Relaxed structures: Fm-3m SrO(100) on R-3 ZnTiO3(10-14)

6 cells of SrO(100) on 2 of ZnTiO3(10-14), with [001] along [1-210]; the film is strained by −1.5% and −3.5% in the plane and +1.6% along its normal. The learned potential PET-MAD placed the film on the substrate, for up to three pairs of terminations. DFT then relaxed up to 6 Å on each side of the interface, with the rest of the substrate held and the rest of the film rigid, and the same atoms of each slab alone.

The interface (126 O, 42 Sr, 28 Ti and 28 Zn atoms), relaxed in r2SCAN+rVV10:
224
Lattice="5.0694 0 0 0 14.8988 0 0 0 50.4" pbc="T T F"
O 3.491 0.071 6.932
O 3.491 7.52 6.932
O 0.749 1.161 7.617
O 4.36 4.83 7.618
O 0.749 8.61 7.617
O 4.36 12.279 7.618
Ti 4.823 6.61 7.886
Ti 4.823 14.059 7.886
Zn 4.944 2.859 8.086
Zn 4.944 10.309 8.086
Ti 2.383 0.662 8.229
Ti 2.383 8.112 8.229
O 1.576 6.26 8.435
O 1.576 13.709 8.435
Zn 2.591 4.574 8.474
Zn 2.591 12.024 8.474
O 3.098 2.454 8.624
O 3.098 9.903 8.624
O 3.993 7.142 9.424
O 3.993 14.591 9.424
O 0.966 3.591 9.589
O 0.966 11.04 9.589
O 1.784 0.894 10.293
O 1.784 8.344 10.293
O 3.354 4.522 10.403
O 3.354 11.971 10.403
Ti 2.495 2.582 10.595
Ti 2.495 10.032 10.595
Zn 2.507 6.346 10.713
Zn 2.507 13.795 10.713
Zn 5.03 0.449 10.977
Zn 5.03 7.898 10.977
Ti 5.05 4.131 11.092
Ti 5.05 11.58 11.092
O 4.189 2.239 11.312
O 4.189 9.688 11.312
O 0.696 5.835 11.386
O 0.696 13.285 11.386
O 1.531 3.185 12.103
O 1.531 10.634 12.103
O 3.517 6.996 12.303
O 3.517 14.445 12.303
O 4.369 4.363 13.019
O 4.369 11.812 13.019
O 0.852 0.5 13.053
O 0.852 7.949 13.053
Ti 0 6.076 13.33
Ti 0 13.525 13.33
Zn 0 2.292 13.405
Zn 0 9.742 13.405
Zn 2.535 3.907 13.72
Zn 2.535 11.356 13.72
Ti 2.535 0.123 13.794
Ti 2.535 7.573 13.794
O 3.235 1.836 14.105
O 1.682 5.699 14.071
O 3.235 9.286 14.105
O 1.682 13.149 14.071
O 4.087 6.652 14.821
O 4.087 14.102 14.821
O 0.982 2.996 15.018
O 0.982 10.446 15.018
O 1.834 0.363 15.734
O 1.834 7.812 15.734
O 3.387 3.949 15.768
O 3.387 11.399 15.768
Ti 2.535 2.076 16.045
Ti 2.535 9.525 16.045
Zn 2.535 5.742 16.12
Zn 2.535 13.191 16.12
Zn 0 7.356 16.435
Zn 0 14.806 16.435
Ti 0 3.573 16.509
Ti 0 11.022 16.509
O 4.217 1.7 16.787
O 0.7 5.286 16.82
O 4.217 9.149 16.787
O 0.7 12.736 16.82
O 1.552 2.653 17.537
O 1.552 10.102 17.537
O 3.517 6.446 17.733
O 3.517 13.896 17.733
O 4.369 3.813 18.45
O 4.369 11.262 18.45
O 0.852 7.399 18.483
O 0.852 14.848 18.483
Zn 0 1.742 18.835
Ti 0 5.526 18.761
Zn 0 9.192 18.835
Ti 0 12.975 18.761
Zn 2.535 3.357 19.15
Ti 2.535 7.023 19.225
Zn 2.535 10.806 19.15
Ti 2.535 14.472 19.225
O 3.235 1.286 19.536
O 1.682 5.149 19.502
O 3.235 8.736 19.536
O 1.682 12.599 19.502
O 4.082 6.088 20.23
O 4.081 13.551 20.243
O 1.011 2.446 20.461
O 1.017 9.924 20.459
O 1.856 7.274 21.15
O 3.408 3.398 21.217
O 1.831 14.701 21.221
O 3.444 10.891 21.278
Ti 2.55 1.489 21.478
Zn 2.553 5.184 21.497
Ti 2.566 8.994 21.451
Zn 0.041 6.798 21.776
Zn 2.68 12.708 21.833
Ti 0.015 3.052 21.938
Zn 5.06 14.159 21.866
Ti 0.06 10.537 21.976
O 4.267 8.587 22.131
O 4.253 1.148 22.181
O 0.75 4.757 22.219
O 0.832 12.198 22.337
O 1.563 2.049 23.002
O 3.588 5.947 23.037
O 1.6 9.489 22.96
O 3.767 13.464 23.3
O 4.472 3.289 23.857
O 4.518 10.598 23.949
O 0.927 6.858 23.987
Zn 5.012 8.557 24.049
Zn 0.049 1.038 24.089
Ti 0.112 5.027 24.196
Zn 2.666 2.875 24.423
Ti 0.227 12.417 24.374
O 1.102 14.291 24.416
Ti 2.722 6.458 24.536
Zn 2.675 10.153 24.513
O 1.718 4.537 24.94
O 3.249 8.18 24.925
O 3.422 1.046 25.067
O 1.756 11.721 25.112
Ti 2.831 14.166 25.188
O 4.075 5.576 25.539
O 4.223 12.903 25.722
O 2.553 14.283 26.994
Sr 2.902 1.922 27.708
Sr 0.399 4.394 27.661
Sr 2.881 11.704 27.67
Sr 0.233 14.202 27.67
O 0.37 1.808 27.814
Sr 3.016 6.822 27.836
Sr 0.402 9.31 27.831
O 0.512 6.853 27.949
O 2.932 9.337 27.897
O 2.912 4.281 27.977
O 0.397 11.786 28.054
O 2.911 1.777 30.303
Sr 0.374 1.875 30.315
O 0.336 14.283 30.301
O 0.387 4.323 30.414
Sr 2.925 4.328 30.4
Sr 0.422 6.801 30.415
O 2.964 6.826 30.398
O 0.39 9.295 30.403
Sr 2.926 9.314 30.406
Sr 0.373 11.778 30.414
O 2.911 11.841 30.397
Sr 2.881 14.258 30.511
O 0.384 1.85 33.011
Sr 2.919 1.85 33.011
Sr 0.384 4.333 33.011
O 2.919 4.333 33.011
O 0.384 6.816 33.011
Sr 2.919 6.816 33.011
Sr 0.384 9.299 33.011
O 2.919 9.299 33.011
O 0.384 11.782 33.011
Sr 2.919 11.782 33.011
Sr 0.384 14.266 33.011
O 2.919 14.266 33.011
Sr 0.384 1.85 35.626
O 2.919 1.85 35.626
O 0.384 4.333 35.626
Sr 2.919 4.333 35.626
Sr 0.384 6.816 35.626
O 2.919 6.816 35.626
O 0.384 9.299 35.626
Sr 2.919 9.299 35.626
Sr 0.384 11.782 35.626
O 2.919 11.782 35.626
O 0.384 14.266 35.626
Sr 2.919 14.266 35.626
O 0.384 1.85 38.241
Sr 2.919 1.85 38.241
Sr 0.384 4.333 38.241
O 2.919 4.333 38.241
O 0.384 6.816 38.241
Sr 2.919 6.816 38.241
Sr 0.384 9.299 38.241
O 2.919 9.299 38.241
O 0.384 11.782 38.241
Sr 2.919 11.782 38.241
Sr 0.384 14.266 38.241
O 2.919 14.266 38.241
O 2.917 1.849 40.85
O 0.383 4.332 40.85
O 2.917 6.815 40.85
O 0.383 9.298 40.85
O 2.917 11.782 40.85
O 0.383 14.265 40.85
Sr 0.384 1.849 40.856
Sr 2.919 4.332 40.856
Sr 0.384 6.815 40.856
Sr 2.919 9.298 40.856
Sr 0.384 11.782 40.856
Sr 2.919 14.265 40.856
O 0.383 1.844 43.367
O 2.917 4.327 43.367
O 0.383 6.81 43.367
O 2.917 9.294 43.367
O 0.383 11.777 43.367
O 2.917 14.26 43.367
Sr 2.918 1.847 43.452
Sr 0.383 4.33 43.452
Sr 2.918 6.813 43.452
Sr 0.383 9.296 43.452
Sr 2.918 11.779 43.452
Sr 0.383 14.262 43.452

The strained slab of Fm-3m SrO(100) alone (42 O and 42 Sr atoms), relaxed in r2SCAN+rVV10:
84
Lattice="5.0694 0 0 0 14.8988 0 0 0 28.8" pbc="T T F"
Sr 2.927 1.851 6.596
Sr 0.392 4.334 6.596
Sr 2.927 6.817 6.596
Sr 0.393 9.3 6.596
Sr 2.927 11.783 6.596
Sr 0.392 14.266 6.596
O 0.393 1.85 6.663
O 2.928 4.333 6.662
O 0.393 6.817 6.662
O 2.928 9.3 6.662
O 0.393 11.783 6.662
O 2.928 14.266 6.663
Sr 0.393 1.852 9.182
O 2.927 1.851 9.155
O 0.393 4.335 9.154
Sr 2.927 4.335 9.182
Sr 0.393 6.818 9.182
O 2.927 6.818 9.155
O 0.393 9.301 9.155
Sr 2.927 9.301 9.182
Sr 0.393 11.784 9.182
O 2.927 11.784 9.154
O 0.393 14.267 9.155
Sr 2.927 14.267 9.182
O 0.393 1.853 11.786
Sr 2.928 1.853 11.786
Sr 0.393 4.336 11.786
O 2.928 4.336 11.786
O 0.393 6.819 11.786
Sr 2.928 6.819 11.786
Sr 0.393 9.302 11.786
O 2.928 9.302 11.786
O 0.393 11.785 11.786
Sr 2.928 11.785 11.786
Sr 0.393 14.268 11.786
O 2.928 14.268 11.786
Sr 0.393 1.853 14.401
O 2.928 1.853 14.401
O 0.393 4.336 14.401
Sr 2.928 4.336 14.401
Sr 0.393 6.819 14.401
O 2.928 6.819 14.401
O 0.393 9.302 14.401
Sr 2.928 9.302 14.401
Sr 0.393 11.785 14.401
O 2.928 11.785 14.401
O 0.393 14.268 14.401
Sr 2.928 14.268 14.401
O 0.393 1.853 17.016
Sr 2.928 1.853 17.016
Sr 0.393 4.336 17.016
O 2.928 4.336 17.016
O 0.393 6.819 17.016
Sr 2.928 6.819 17.016
Sr 0.393 9.302 17.016
O 2.928 9.302 17.016
O 0.393 11.785 17.016
Sr 2.928 11.785 17.016
Sr 0.393 14.268 17.016
O 2.928 14.268 17.016
Sr 0.394 1.852 19.631
O 2.927 1.852 19.625
O 0.392 4.335 19.625
Sr 2.928 4.335 19.631
Sr 0.394 6.818 19.631
O 2.927 6.818 19.625
O 0.392 9.301 19.625
Sr 2.928 9.301 19.631
Sr 0.394 11.784 19.631
O 2.927 11.784 19.625
O 0.392 14.268 19.625
Sr 2.928 14.267 19.631
O 0.392 1.847 22.141
O 2.927 4.33 22.141
O 0.392 6.813 22.141
O 2.927 9.296 22.141
O 0.392 11.779 22.141
O 2.927 14.263 22.141
Sr 2.927 1.849 22.227
Sr 0.393 4.333 22.227
Sr 2.927 6.816 22.227
Sr 0.393 9.299 22.227
Sr 2.927 11.782 22.227
Sr 0.393 14.265 22.227
